Crystal record: Fr3OBr (P63/mmc)

This crystal was modelled from Fr3OI (P63/mmc; itself a constructed crystal) by replacing I by Br.

How was it computed?
We optimised the atoms and lattice with plane-wave r2SCAN in our DFT code, keeping the symmetry. We then ran the hybrid HSE06 (VASP) on the result. For comparison we relaxed it with PBEsol (our DFT code) and the machine-learned potential PET-MAD-S 1.6+D3(BJ).

Computing times, on virtual CPUs of a shared Intel Xeon server
Method | k-points | One run
r2SCAN (our DFT code) | 4×4×4 | 2 min on 1 CPU
PBEsol (our DFT code) | 4×4×4 | 77 s on 1 CPU
r2SCAN+D3(BJ)-ATM (our DFT code) | 4×4×4 | 63 s on 1 CPU
HLE17 (VASP) | 4×4×4 | not given
HSE06 (VASP) | 2×2×2 | not given
HISS (our DFT code) | 2×2×2 | 1.8 min on 1 CPU
PET-MAD-S 1.6+D3(BJ) | n/a | under 1 s on 1 CPU
One run is the wall time to compute the 10-atom cell from scratch, at fixed geometry with those k-points, plus any analysis of its bands, orbitals and charges, which differs between methods.

The formation energy's elemental references include the Br2 molecule.

Where are the atoms?
The crystal is hexagonal (P63/mmc). Its primitive cell in extended XYZ format, in Å:
10
Lattice="8.0679 0 0 -4.0339 6.987 0 0 0 7.223" pbc="T T T"
O 0 0 0
O 0 0 3.612
Br 0 4.658 1.806
Br 4.034 2.329 5.417
Fr 4.034 4.75 1.806
Fr 0 2.237 5.417
Fr -2.097 5.869 5.417
Fr 6.131 1.118 1.806
Fr 1.937 1.118 1.806
Fr 2.097 5.869 5.417

Fr has 4 Br at 4.03 to 4.35 and 2 O at 2.87 Å.

What does the calculation predict?
Property | Method and value
Band gap (eV) | r2SCAN gives 1.69, HSE06 gives 2.34, PBEsol gives 1.32
Formation energy (eV/atom) | r2SCAN gives −1.485, PBEsol gives −1.342
Volume per atom (Å³) | r2SCAN gives 40.72, PBEsol gives 38.65, PET-MAD-S 1.6+D3(BJ) gives 39.97
Harmonic-mean electron mass (m_e) | r2SCAN gives 0.291, PBEsol gives 0.258
Mean electronic permittivity | r2SCAN gives 3.36, PBEsol gives 3.83

In r2SCAN the gap is nearly direct; the valence edge is mainly O p; the conduction edge is mainly Fr s.

What is known of its stability?
At 0 K, r2SCAN finds no imaginary vibration at the zone centre, though PBEsol finds almost no stiffness against one strain.